Relaxed structures: Hf3NiO

In Hf3NiO, every Ni atom was replaced by Co, Zn or Pd. Each began in the structure of Hf3NiO, and the atoms and the lattice relaxed within its symmetry.

Hf3CoO (Cmcm), relaxed in PBEsol:
{"group": "Cmcm", "cell": {"a": 3.255, "b": 10.747, "c": 8.584}, "sites": [["Co", "4c", 0, 0.2492, 0.25], ["Hf", "4c", 0, 0.066, 0.75], ["Hf", "8f", 0, 0.3602, 0.5634], ["O", "4a", 0, 0, 0]]}

Hf3CoO (Cmcm), relaxed in HSE06:
{"group": "Cmcm", "cell": {"a": 3.253, "b": 10.928, "c": 8.652}, "sites": [["Co", "4c", 0, 0.2481, 0.25], ["Hf", "4c", 0, 0.0674, 0.75], ["Hf", "8f", 0, 0.3602, 0.5675], ["O", "4a", 0, 0, 0]]}

Hf3ZnO (Cmcm), relaxed in PBEsol:
{"group": "Cmcm", "cell": {"a": 3.334, "b": 10.972, "c": 8.684}, "sites": [["Hf", "4c", 0, 0.0498, 0.75], ["Hf", "8f", 0, 0.3675, 0.5458], ["O", "4a", 0, 0, 0], ["Zn", "4c", 0, 0.2515, 0.25]]}

Hf3ZnO (Cmcm), relaxed in HSE06:
{"group": "Cmcm", "cell": {"a": 3.347, "b": 11.097, "c": 8.807}, "sites": [["Hf", "4c", 0, 0.049, 0.75], ["Hf", "8f", 0, 0.3682, 0.5428], ["O", "4a", 0, 0, 0], ["Zn", "4c", 0, 0.2503, 0.25]]}

Hf3PdO (Cmcm), relaxed in PBEsol:
{"group": "Cmcm", "cell": {"a": 3.318, "b": 10.951, "c": 8.849}, "sites": [["Hf", "4c", 0, 0.053, 0.75], ["Hf", "8f", 0, 0.3681, 0.5507], ["O", "4a", 0, 0, 0], ["Pd", "4c", 0, 0.2442, 0.25]]}

Hf3PdO (Cmcm), relaxed in HSE06:
{"group": "Cmcm", "cell": {"a": 3.331, "b": 11.099, "c": 8.916}, "sites": [["Hf", "4c", 0, 0.0549, 0.75], ["Hf", "8f", 0, 0.3692, 0.5521], ["O", "4a", 0, 0, 0], ["Pd", "4c", 0, 0.2431, 0.25]]}

Hf3ZnO (Cmcm), held on the lattice of Hf3NiO, relaxed in r2SCAN:
{"group": "Cmcm", "cell": {"a": 3.297, "b": 10.813, "c": 8.65}, "sites": [["Hf", "4c", 0, 0.0513, 0.75], ["Hf", "8f", 0, 0.3665, 0.5457], ["O", "4a", 0, 0, 0], ["Zn", "4c", 0, 0.2501, 0.25]]}

Hf3ZnO (Cmcm), held on the lattice of Hf3NiO, relaxed in PBEsol:
{"group": "Cmcm", "cell": {"a": 3.284, "b": 10.695, "c": 8.61}, "sites": [["Hf", "4c", 0, 0.0499, 0.75], ["Hf", "8f", 0, 0.3667, 0.546], ["O", "4a", 0, 0, 0], ["Zn", "4c", 0, 0.2504, 0.25]]}

Hf3ZnO (Cmcm), held on the lattice of Hf3NiO, relaxed in HSE06:
{"group": "Cmcm", "cell": {"a": 3.297, "b": 10.827, "c": 8.685}, "sites": [["Hf", "4c", 0, 0.05, 0.75], ["Hf", "8f", 0, 0.3675, 0.5437], ["O", "4a", 0, 0, 0], ["Zn", "4c", 0, 0.2493, 0.25]]}
